Relaxed structures from a DFT study of these cases:
- an O vacancy with added N near the interface of amorphous HfO2 on amorphous InGa3Zn2O8
- an O vacancy near the interface of amorphous HfO2 on amorphous InGa3Zn2O8

They can include metastable forms and reference structures, such as a clean host or a free molecule. Learned potentials proposed many of the starting structures, and made any amorphous part.

A periodic cell (Ga30Hf40In10NO159Zn20, charge +3), relaxed in r2SCAN:
260
Lattice="11 0 0 0 11 0 0 0 25.96" pbc="T T T"
Ga 0.868 4.827 0.227
O 0.656 1.318 0.372
O 4.432 5.818 0.582
Ga 1.829 9.35 0.554
O 4.312 10.995 0.654
O 0.534 8.052 0.847
O 3.48 8.47 0.849
Zn 4.844 1.888 1.047
O 10.3 5.814 0.953
In 9.771 2.403 1.107
O 7.732 9.938 1.324
O 1.856 5.476 1.692
Zn 7.327 0.803 1.766
O 7.135 5.758 1.785
Zn 7.064 7.918 1.798
In 9.811 9.769 1.845
O 1.06 10.351 1.944
Ga 1.441 1.267 2.138
Ga 4.516 9.744 2.076
O 3.195 2.005 2.184
O 6.343 2.483 2.215
Ga 0.566 6.754 2.298
O 9.003 7.73 2.313
O 0.624 3.004 2.378
In 3.532 6.716 2.388
O 9.366 0.837 2.504
Ga 8.919 5.602 2.529
O 8.965 3.708 2.569
Zn 2.648 3.803 2.72
Zn 5.989 4.368 2.661
O 5.236 8.035 2.846
O 5.784 10.976 2.994
O 1.798 7.835 3.124
O 4.25 4.877 3.374
O 3.371 10.138 3.471
O 10.623 5.79 3.564
Zn 4.098 0.969 3.698
Ga 1.558 9.622 3.732
Zn 7.835 2.681 3.755
Ga 0.158 4.04 3.875
O 10.32 9.58 3.977
O 1.207 0.723 4.074
O 8.219 6.015 4.298
In 10.132 0.715 4.536
In 9.059 7.916 4.498
Ga 6.748 10.598 4.487
O 1.897 4.222 4.577
Ga 5.427 7.844 4.714
O 7.1 8.834 4.691
O 6.546 3.639 4.847
O 3.484 6.865 4.895
O 8.037 0.944 4.951
O 10.196 2.934 5.011
O 3.738 1.947 5.249
Ga 3.453 5.024 5.176
Ga 7.228 5.174 5.539
O 1.627 9.273 5.592
O 5.91 6.411 5.72
O 5.902 0.176 6.013
In 1.96 1.225 6.005
Zn 5.123 2.899 6.105
Ga 2.764 7.985 6.141
O 4.579 8.648 6.368
O 9.72 7.867 6.472
O 10.833 0.282 6.563
Zn 0.022 9.267 6.681
Ga 7.47 1.036 6.805
Ga 10.455 3.348 6.788
O 4.115 4.491 6.84
Ga 4.753 10.329 7.14
O 1.089 2.637 7.273
O 7.918 5.14 7.263
O 10.512 5.094 7.304
Zn 5.65 7.178 7.424
O 3.047 10.986 7.399
O 6.338 2.321 7.52
O 9.111 2.256 7.569
Ga 9.11 6.568 7.62
O 2.031 7.4 7.727
O 8.324 10.691 7.808
Ga 9.948 0.564 8.221
Zn 0.923 5.844 8.25
O 7.382 7.581 8.285
In 7.724 3.556 8.656
O 0.377 9.796 8.662
O 5.773 10.374 8.665
Ga 4.229 4.616 8.774
O 4.555 6.587 8.912
Ga 7.449 9.364 8.891
Ga 2.192 10.29 8.884
Zn 1.774 2.59 8.99
Zn 5.45 1.51 9.168
O 3.785 2.826 9.162
O 10.187 6.862 9.212
Ga 2.844 7.348 9.463
O 2.358 5.429 9.587
O 3.462 9.134 9.57
O 6.045 4.55 9.665
O 1.957 0.731 9.96
O 9.917 0.979 10.049
O 7.187 1.974 10.028
Ga 10.707 8.656 10.005
O 8.936 9.257 10.145
In 6.319 6.604 10.22
O 8.853 4.135 10.454
O 1.322 7.822 10.621
O 6.427 8.803 10.55
O 1.111 3.088 10.72
Ga 9.55 5.856 10.68
Ga 4.86 9.871 10.662
O 4.87 0.701 10.844
Ga 8.306 0.893 11
Zn 0.509 0.411 11.153
In 3.295 1.964 11.209
Ga 1.822 4.743 11.336
O 8.139 6.805 11.264
Zn 7.086 3.462 11.451
O 3.501 3.994 11.718
O 0 5.298 11.653
Ga 7.965 8.72 11.736
In 10.209 3.134 11.935
O 5.064 6.636 11.907
O 0.036 9.595 11.883
O 7.914 10.605 12.265
O 4.474 9.349 12.385
O 8.167 2.091 12.493
Ga 1.055 8.039 12.501
Ga 4.667 5.034 12.583
O 10.796 1.277 12.768
O 2.622 0.898 12.867
O 2.108 6.323 12.871
O 6.178 4.062 12.992
Zn 5.633 8.036 13.187
O 1.23 3.655 13.31
Zn 10.031 10.453 13.313
O 10.518 7.335 13.369
O 7.54 8.211 13.474
Zn 3.33 10.209 13.533
O 9.665 4.208 13.746
Hf 0.267 5.48 13.814
Hf 7.313 0.893 14.047
Hf 1.372 1.858 14.082
O 1.986 8.616 14.086
O 4.311 5.217 14.467
Zn 8.808 7.22 14.52
Hf 3.113 6.904 14.717
O 5.573 2.025 14.787
O 8.759 10.698 14.785
Hf 5.816 4.012 15.027
O 4.872 7.913 15.009
O 0.407 10.943 15.042
O 6.005 10.616 15.155
O 8.283 2.166 15.335
O 7.447 5.096 15.422
O 1.657 5.587 15.384
O 3.153 10.535 15.437
O 2.793 2.275 15.543
O 0.031 2.408 15.622
O 10.101 5.915 15.59
Hf 9.294 3.965 15.748
Hf 1.42 9.526 16.047
Hf 4.489 0.857 16.128
Hf 9.795 0.865 16.088
O 7.798 7.629 16.287
Hf 6.124 8.965 16.296
O 2.508 7.704 16.573
O 10.867 8.135 16.693
Hf 0.659 6.269 17.021
Hf 1.744 3.051 17.123
O 5.656 4.17 17.144
O 10.977 4.174 17.14
Hf 7.103 5.854 17.397
O 10.078 10.433 17.501
O 5.942 1.227 17.564
O 8.468 4.392 17.618
O 5.456 7.256 17.585
O 4.788 9.91 17.551
Hf 9.1 8.541 17.793
O 7.413 9.737 17.836
O 2.072 10.149 17.846
O 9.438 1.902 17.877
O 3.492 2.004 17.91
O 2.204 4.858 18.081
Hf 3.46 8.497 18.322
O 0.988 1.781 18.472
Hf 5.282 2.814 18.671
O 8.246 6.899 18.708
Hf 9.952 3.689 18.908
O 10.711 5.855 18.889
N 4.767 7.02 18.89
Hf 6.49 0.047 19.247
Hf 10.099 0.495 19.228
O 1.77 7.546 19.15
Hf 2.645 0.608 19.344
O 5.358 5.92 19.435
O 10.138 8.509 19.538
O 6.964 2.15 19.718
O 4.645 0.973 19.938
Hf 1.588 5.587 19.892
O 3.216 9.623 20.081
O 8.405 10.83 20.098
O 8.695 4.576 20.193
O 0.776 10.914 20.246
O 0.575 3.925 20.332
O 9.787 2.13 20.484
O 4.653 3.539 20.453
Hf 9.418 6.518 20.468
Hf 0.922 8.848 20.589
O 6.18 9.85 20.939
O 2.403 1.851 21.038
Hf 7.672 3.185 21.344
O 0.366 6.81 21.296
O 8.069 7.725 21.329
Hf 4.783 5.348 21.465
O 2.772 5.801 21.477
Hf 0.518 2.281 21.579
Hf 4.391 9.119 21.843
Hf 8.136 9.664 21.839
Hf 4.261 2.047 22.011
O 6.711 4.893 21.964
O 5.308 7.255 22.026
O 10.312 9.477 21.961
O 2.286 8.491 22.127
O 4.223 0.032 22.491
O 6.268 2.141 22.51
O 9.158 5.705 22.451
O 4.191 3.984 22.94
O 8.752 2.809 22.992
Hf 7.316 6.689 22.994
O 0.503 3.5 23.122
Hf 1.619 6.805 23.062
O 0.465 0.938 23.212
O 7.286 8.7 23.516
O 8.717 10.779 23.499
Hf 10.713 10.154 23.793
Hf 9.647 4.418 23.943
O 3.183 1.732 24.009
O 0.374 8.196 23.983
O 4.301 8.985 23.954
O 3.158 6.36 24.238
O 5.847 5.958 24.418
Hf 7.133 2.181 24.457
O 0.344 5.791 24.52
Hf 3.938 10.893 24.573
O 6.089 0.301 24.669
Hf 1.292 2.189 24.676
O 8.525 6.468 24.753
Hf 4.147 4.491 24.903
O 1.917 10.294 24.941
O 8.034 3.908 25.111
Hf 7.529 9.972 25.183
Hf 4.662 7.483 25.281
O 5.441 2.995 25.424
Hf 10.214 7.338 25.426
O 10.687 3.48 25.526
O 2.336 3.822 25.498
O 9.632 9.393 25.502
O 8.244 1.231 25.882
Zn 7.13 5.419 25.883
O 6.315 8.371 25.956

A periodic cell (Ga30Hf40In10NO159Zn20, charge +3), relaxed in r2SCAN:
260
Lattice="11 0 0 0 11 0 0 0 25.96" pbc="T T T"
Ga 0.849 4.816 0.241
O 0.646 1.313 0.376
O 4.441 5.81 0.605
Ga 1.82 9.348 0.561
O 4.309 10.988 0.66
O 0.52 8.055 0.845
O 3.472 8.465 0.862
O 10.284 5.813 0.955
Zn 4.838 1.878 1.064
In 9.758 2.401 1.11
O 7.717 9.942 1.309
O 1.849 5.483 1.691
Zn 7.316 0.802 1.759
O 7.13 5.76 1.781
Zn 7.06 7.924 1.799
In 9.798 9.774 1.839
O 1.051 10.352 1.947
Ga 1.432 1.269 2.139
Ga 4.507 9.745 2.088
O 3.186 2.003 2.188
O 6.341 2.484 2.222
Ga 0.555 6.759 2.296
O 8.997 7.739 2.311
O 0.618 3.014 2.371
In 3.521 6.72 2.411
O 9.355 0.835 2.505
Ga 8.911 5.603 2.527
O 8.962 3.709 2.575
Zn 2.64 3.803 2.725
Zn 5.982 4.373 2.661
O 5.233 8.04 2.849
O 5.774 10.979 3
O 1.784 7.841 3.125
O 4.242 4.875 3.377
O 3.359 10.14 3.479
O 10.613 5.796 3.564
Zn 4.088 0.97 3.708
Ga 1.543 9.627 3.736
Zn 7.824 2.684 3.757
Ga 0.145 4.044 3.873
O 10.314 9.586 3.975
O 1.197 0.734 4.074
O 8.207 6.024 4.293
In 10.123 0.719 4.538
In 9.055 7.921 4.497
Ga 6.741 10.609 4.494
O 1.885 4.226 4.577
Ga 5.429 7.857 4.717
O 7.098 8.846 4.692
O 6.54 3.65 4.849
O 3.476 6.866 4.89
O 8.029 0.954 4.955
O 10.192 2.938 5.013
O 3.73 1.97 5.243
Ga 3.442 5.024 5.179
Ga 7.223 5.184 5.541
O 1.617 9.274 5.593
O 5.906 6.423 5.721
O 5.893 0.189 6.018
In 1.951 1.252 6.001
Zn 5.119 2.909 6.109
Ga 2.755 7.986 6.138
O 4.569 8.66 6.361
O 9.71 7.875 6.473
O 10.827 0.292 6.561
Zn 0.013 9.274 6.68
Ga 7.464 1.05 6.81
Ga 10.446 3.356 6.79
O 4.109 4.5 6.84
Ga 4.739 10.34 7.142
O 1.08 2.65 7.28
O 7.915 5.15 7.264
O 10.507 5.102 7.304
O 3.037 0.01 7.387
Zn 5.64 7.192 7.422
O 6.334 2.335 7.525
O 9.103 2.265 7.571
Ga 9.111 6.574 7.624
O 2.021 7.397 7.72
O 8.317 10.701 7.807
Ga 9.945 0.57 8.222
Zn 0.919 5.844 8.256
O 7.374 7.592 8.288
In 7.724 3.57 8.665
O 0.366 9.809 8.656
O 5.765 10.383 8.665
Ga 4.225 4.632 8.776
O 4.548 6.599 8.906
Ga 7.446 9.377 8.892
Ga 2.177 10.309 8.87
Zn 1.767 2.605 8.999
Zn 5.445 1.543 9.174
O 3.778 2.845 9.165
O 10.185 6.87 9.216
Ga 2.837 7.362 9.457
O 3.458 9.147 9.516
O 2.354 5.443 9.592
O 6.044 4.564 9.66
O 1.952 0.739 9.961
O 9.919 0.989 10.047
O 7.185 1.993 10.039
Ga 10.706 8.666 10.005
O 8.935 9.267 10.139
In 6.329 6.619 10.203
O 8.853 4.151 10.464
O 1.323 7.845 10.621
O 6.425 8.826 10.554
Ga 4.845 9.893 10.619
O 1.117 3.098 10.734
Ga 9.552 5.869 10.693
O 4.864 0.72 10.834
Ga 8.313 0.918 11.004
Zn 0.507 0.423 11.159
In 3.287 1.978 11.216
Ga 1.824 4.761 11.345
O 8.14 6.825 11.269
Zn 7.103 3.487 11.469
O 3.5 4.005 11.731
O 0.001 5.308 11.663
Ga 7.967 8.742 11.734
O 5.061 6.635 11.872
O 0.027 9.604 11.888
In 10.217 3.156 11.969
O 4.395 9.339 12.313
O 7.949 10.626 12.273
O 8.181 2.113 12.5
Ga 1.049 8.057 12.508
Ga 4.684 5.041 12.575
O 10.803 1.282 12.78
O 2.638 0.916 12.883
O 2.102 6.343 12.864
O 6.189 4.079 13.011
Zn 5.615 8.072 13.104
O 1.218 3.661 13.322
Zn 9.997 10.474 13.296
O 10.508 7.338 13.37
O 7.52 8.24 13.47
Zn 3.35 10.216 13.541
O 9.652 4.247 13.763
Hf 0.279 5.489 13.836
Hf 7.325 0.938 14.072
Hf 1.38 1.86 14.101
O 1.966 8.63 14.104
O 4.321 5.252 14.456
Zn 8.819 7.234 14.481
Hf 3.136 6.936 14.687
O 5.594 2.081 14.816
O 8.772 10.725 14.802
O 4.85 8.003 14.897
Hf 5.812 4.061 15.054
O 5.987 10.666 15.106
O 0.448 10.974 15.083
O 8.3 2.193 15.359
O 7.433 5.144 15.432
O 1.685 5.607 15.39
O 3.177 10.545 15.444
O 2.799 2.288 15.557
O 0.033 2.441 15.626
O 10.141 5.918 15.618
Hf 9.283 4.01 15.775
Hf 4.521 0.865 16.124
Hf 9.823 0.886 16.099
Hf 1.457 9.533 16.072
Hf 6.182 8.958 16.229
O 7.877 7.672 16.25
O 2.593 7.697 16.575
O 10.937 8.125 16.708
Hf 0.71 6.252 17.044
Hf 1.756 3.021 17.148
O 5.623 4.245 17.197
O 10.994 4.163 17.185
Hf 7.046 5.987 17.392
O 5.42 7.432 17.399
O 10.152 10.432 17.497
O 5.991 1.276 17.551
O 8.446 4.455 17.625
O 4.856 9.973 17.57
Hf 9.154 8.563 17.764
O 7.471 9.771 17.773
O 9.455 1.891 17.901
O 3.521 1.98 17.913
O 2.187 10.046 17.871
O 2.251 4.836 18.103
Hf 3.691 8.365 18.226
O 1.035 1.67 18.433
Hf 5.293 2.816 18.68
O 8.241 6.952 18.705
Hf 9.909 3.694 18.907
O 10.737 5.856 18.911
O 1.919 7.461 19.125
Hf 6.517 0.038 19.192
Hf 10.16 0.472 19.237
Hf 2.708 0.529 19.312
O 5.625 5.882 19.343
O 10.198 8.493 19.51
N 4.59 6.491 19.634
O 6.969 2.18 19.732
O 4.678 0.982 19.946
Hf 1.606 5.544 19.931
O 3.374 9.508 20.032
O 8.424 10.812 20.057
O 8.697 4.593 20.219
O 0.855 10.838 20.222
O 0.581 3.873 20.281
O 4.584 3.593 20.442
O 9.816 2.096 20.492
Hf 9.439 6.533 20.46
Hf 1.013 8.783 20.514
O 6.19 9.821 20.879
O 2.414 1.806 21.022
O 0.382 6.824 21.275
O 8.06 7.714 21.313
Hf 7.657 3.202 21.36
Hf 0.541 2.273 21.575
Hf 4.692 5.285 21.587
O 2.635 5.633 21.639
Hf 4.412 9.119 21.836
Hf 8.146 9.659 21.805
O 10.301 9.479 21.925
Hf 4.244 2.013 22.008
O 6.684 4.896 21.974
O 5.278 7.234 21.97
O 2.316 8.458 22.104
O 4.24 0.019 22.495
O 6.252 2.15 22.512
O 9.168 5.717 22.456
O 8.739 2.808 22.999
O 4.164 3.923 23.005
Hf 7.32 6.682 22.985
O 0.491 3.489 23.119
Hf 1.611 6.793 23.084
O 0.462 0.926 23.206
O 7.25 8.7 23.48
O 8.699 10.765 23.478
Hf 10.69 10.144 23.754
Hf 9.642 4.41 23.942
O 3.162 1.698 24.005
O 0.345 8.194 23.971
O 4.302 8.969 23.963
O 3.153 6.355 24.267
O 5.821 5.963 24.394
Hf 7.117 2.187 24.462
O 0.336 5.786 24.532
Hf 3.929 10.877 24.584
O 6.083 0.301 24.673
Hf 1.277 2.174 24.676
O 8.507 6.483 24.749
O 1.921 10.279 24.947
Hf 4.129 4.485 24.96
O 8.014 3.923 25.101
Hf 7.518 9.96 25.163
Hf 4.653 7.484 25.298
O 5.429 2.99 25.447
Hf 10.201 7.343 25.424
O 10.671 3.474 25.526
O 2.321 3.802 25.52
O 9.614 9.392 25.489
O 8.24 1.244 25.877
Zn 7.117 5.437 25.875
O 6.325 8.352 25.946

A periodic cell (Ga30Hf40In10NO159Zn20, charge +1), relaxed in r2SCAN:
260
Lattice="11 0 0 0 11 0 0 0 25.96" pbc="T T T"
Ga 0.882 4.843 0.203
O 0.649 1.327 0.377
Ga 1.832 9.354 0.549
O 4.529 5.733 0.707
O 4.294 10.979 0.658
O 0.562 8.04 0.809
O 10.285 5.828 0.949
O 3.472 8.446 0.891
Zn 4.785 1.874 1.002
In 9.759 2.431 1.104
O 7.701 9.952 1.321
Zn 7.297 0.842 1.732
O 1.846 5.498 1.686
O 7.188 5.856 1.714
Zn 7.087 7.962 1.789
In 9.793 9.808 1.837
O 1.044 10.353 1.937
Ga 1.416 1.281 2.135
O 6.238 2.604 2.145
Zn 5.738 4.559 2.103
Ga 4.511 9.762 2.092
O 3.169 2.015 2.183
Ga 0.52 6.768 2.274
O 9.048 7.775 2.33
O 0.6 3.022 2.389
In 3.482 6.758 2.445
O 9.345 0.852 2.479
Ga 8.906 5.597 2.531
O 8.902 3.712 2.552
Zn 2.646 3.828 2.707
O 5.237 8.066 2.855
O 5.777 0.044 2.99
O 1.725 7.849 3.152
O 4.254 4.898 3.369
O 3.35 10.153 3.475
Zn 7.573 2.845 3.637
O 10.601 5.787 3.561
Zn 4.062 0.995 3.711
Ga 1.512 9.651 3.736
Ga 0.179 4.061 3.895
O 10.309 9.629 3.992
O 1.179 0.742 4.068
O 8.181 6.035 4.287
In 10.088 0.785 4.514
In 9.059 7.937 4.492
Ga 6.744 10.633 4.481
O 1.915 4.259 4.568
Ga 5.441 7.865 4.715
O 7.099 8.866 4.689
O 8.018 0.96 4.945
O 3.478 6.891 4.875
O 10.24 2.957 5.031
O 6.604 3.546 5.094
Ga 3.483 5.042 5.166
O 3.694 1.96 5.268
Ga 7.216 5.176 5.548
O 1.621 9.306 5.599
O 5.895 6.42 5.72
O 5.873 0.21 5.998
In 1.912 1.236 6.017
Ga 2.755 8.007 6.13
Zn 5.071 2.886 6.173
O 4.571 8.672 6.355
O 9.723 7.888 6.463
O 10.812 0.317 6.559
Zn 0.004 9.307 6.671
Ga 7.454 1.086 6.779
Ga 10.439 3.38 6.805
O 4.087 4.516 6.846
Ga 4.736 10.357 7.133
O 1.062 2.651 7.304
O 10.519 5.128 7.302
O 7.923 5.177 7.278
O 3.03 0.011 7.401
Zn 5.649 7.208 7.42
O 6.308 2.305 7.579
O 9.088 2.293 7.574
Ga 9.11 6.598 7.624
O 2.025 7.41 7.711
O 8.305 10.733 7.802
Ga 9.926 0.601 8.219
Zn 0.922 5.861 8.27
O 7.389 7.623 8.261
O 5.763 10.375 8.649
In 7.692 3.586 8.671
O 0.363 9.818 8.66
Ga 4.21 4.65 8.781
O 4.542 6.63 8.896
Ga 7.441 9.399 8.883
Ga 2.175 10.322 8.89
Zn 1.762 2.638 9.015
Zn 5.45 1.532 9.188
O 3.763 2.857 9.157
O 10.18 6.891 9.218
Ga 2.838 7.375 9.45
O 3.447 9.161 9.547
O 6.016 4.596 9.617
O 2.357 5.455 9.601
O 1.932 0.756 9.972
Ga 10.697 8.68 10.012
O 9.901 1 10.052
O 7.173 2.025 10.08
In 6.326 6.629 10.196
O 8.929 9.312 10.155
O 8.846 4.158 10.453
O 6.42 8.815 10.525
O 1.319 7.842 10.602
Ga 4.853 9.883 10.643
Ga 9.541 5.871 10.688
O 4.836 0.708 10.803
O 1.123 3.125 10.755
Ga 8.294 0.908 11.015
Zn 0.481 0.424 11.154
In 3.29 1.984 11.21
O 8.138 6.847 11.243
Ga 1.836 4.792 11.393
Zn 7.167 3.471 11.521
O 3.524 4.01 11.707
O 10.972 5.306 11.675
Ga 7.949 8.778 11.736
O 5.068 6.656 11.868
O 0.05 9.599 11.877
In 10.237 3.135 11.987
O 7.721 10.657 12.237
O 4.449 9.348 12.345
O 8.287 2.1 12.503
Ga 4.712 5.047 12.546
Ga 1.089 8.035 12.494
O 10.905 1.279 12.813
O 2.094 6.321 12.819
O 2.744 0.917 12.913
O 6.216 4.103 12.996
Zn 5.646 8.062 13.146
O 1.257 3.693 13.325
O 10.537 7.376 13.388
O 7.555 8.239 13.458
Zn 10.282 10.402 13.464
Zn 3.401 10.197 13.598
O 9.68 4.19 13.799
Hf 0.236 5.502 13.841
Hf 7.373 0.855 14.063
Hf 1.487 1.908 14.085
O 2.037 8.614 14.069
O 4.289 5.242 14.405
Zn 8.833 7.311 14.552
O 5.662 2.048 14.747
Hf 3.147 6.932 14.697
O 8.845 10.686 14.761
O 4.865 7.986 14.918
Hf 5.744 4.033 15.057
O 0.47 10.816 15.055
O 6.045 10.643 15.175
O 8.394 2.152 15.345
O 1.642 5.64 15.344
O 2.948 2.363 15.515
O 7.352 5.114 15.499
O 3.236 10.542 15.501
O 10.061 5.946 15.599
O 0.282 2.24 15.721
Hf 9.132 4.063 15.796
Hf 4.553 0.926 16.104
Hf 9.879 0.854 16.11
Hf 1.519 9.473 16.143
O 7.853 7.663 16.292
Hf 6.169 8.929 16.326
O 2.629 7.665 16.588
O 10.949 8.099 16.724
Hf 0.662 6.19 17.032
Hf 1.759 2.96 17.131
O 5.533 4.098 17.105
O 10.916 4.128 17.069
O 5.421 7.339 17.401
O 10.143 10.408 17.514
O 5.961 1.25 17.565
Hf 6.912 5.912 17.585
O 8.39 4.397 17.691
Hf 9.153 8.517 17.776
O 4.936 9.843 17.782
O 7.509 9.755 17.794
O 3.494 1.908 17.899
O 9.477 1.871 17.889
O 2.15 10.077 17.896
O 2.163 4.78 17.977
Hf 3.711 8.167 18.357
O 1.018 1.716 18.524
Hf 5.25 2.828 18.716
O 8.238 6.914 18.74
Hf 9.977 3.692 18.895
O 10.771 5.806 18.898
O 1.818 7.492 19.105
Hf 6.445 10.974 19.171
Hf 2.699 0.491 19.331
Hf 10.126 0.464 19.25
O 5.505 5.669 19.329
N 4.164 6.373 19.48
O 10.184 8.466 19.534
O 6.933 2.247 19.73
O 4.675 0.941 19.948
Hf 1.798 5.566 19.873
O 3.307 9.482 20.08
O 8.381 10.838 20.08
O 8.779 4.573 20.228
O 0.816 10.822 20.225
O 0.685 3.91 20.29
O 4.423 3.486 20.441
O 9.839 2.12 20.481
Hf 9.488 6.512 20.467
Hf 1.008 8.783 20.536
O 6.174 9.762 20.881
O 2.413 1.718 21.077
Hf 7.676 3.219 21.337
Hf 4.73 5.395 21.305
O 0.42 6.809 21.279
O 8.103 7.709 21.332
Hf 0.572 2.305 21.54
O 2.673 5.646 21.685
Hf 4.412 9.075 21.846
Hf 8.133 9.655 21.804
O 6.686 4.899 21.899
O 10.285 9.496 21.93
Hf 4.258 2.037 21.998
O 5.339 7.221 22.09
O 2.318 8.456 22.147
O 6.276 2.133 22.505
O 9.169 5.689 22.453
O 4.259 10.988 22.503
O 4.227 3.966 22.926
Hf 7.28 6.678 22.946
O 8.752 2.795 22.995
O 0.506 3.492 23.121
Hf 1.632 6.78 23.076
O 0.459 0.94 23.212
O 7.251 8.71 23.486
O 8.689 10.78 23.491
Hf 10.681 10.164 23.747
Hf 9.668 4.397 23.91
O 3.183 1.715 24.01
O 0.335 8.207 23.953
O 4.303 8.943 24.004
Hf 7.135 2.187 24.436
O 5.827 5.943 24.446
O 3.133 6.354 24.365
O 0.34 5.795 24.52
Hf 3.941 10.87 24.556
O 6.088 0.304 24.689
Hf 1.29 2.179 24.667
O 8.515 6.535 24.717
Hf 4.158 4.47 24.827
O 1.933 10.293 24.945
O 8.039 3.926 25.085
Hf 7.515 9.953 25.156
Hf 4.658 7.457 25.326
O 5.438 2.984 25.409
Hf 10.211 7.36 25.402
O 10.694 3.49 25.53
O 2.345 3.816 25.49
O 9.62 9.412 25.509
Zn 7.207 5.488 25.817
O 8.232 1.265 25.898
O 6.322 8.363 25.947
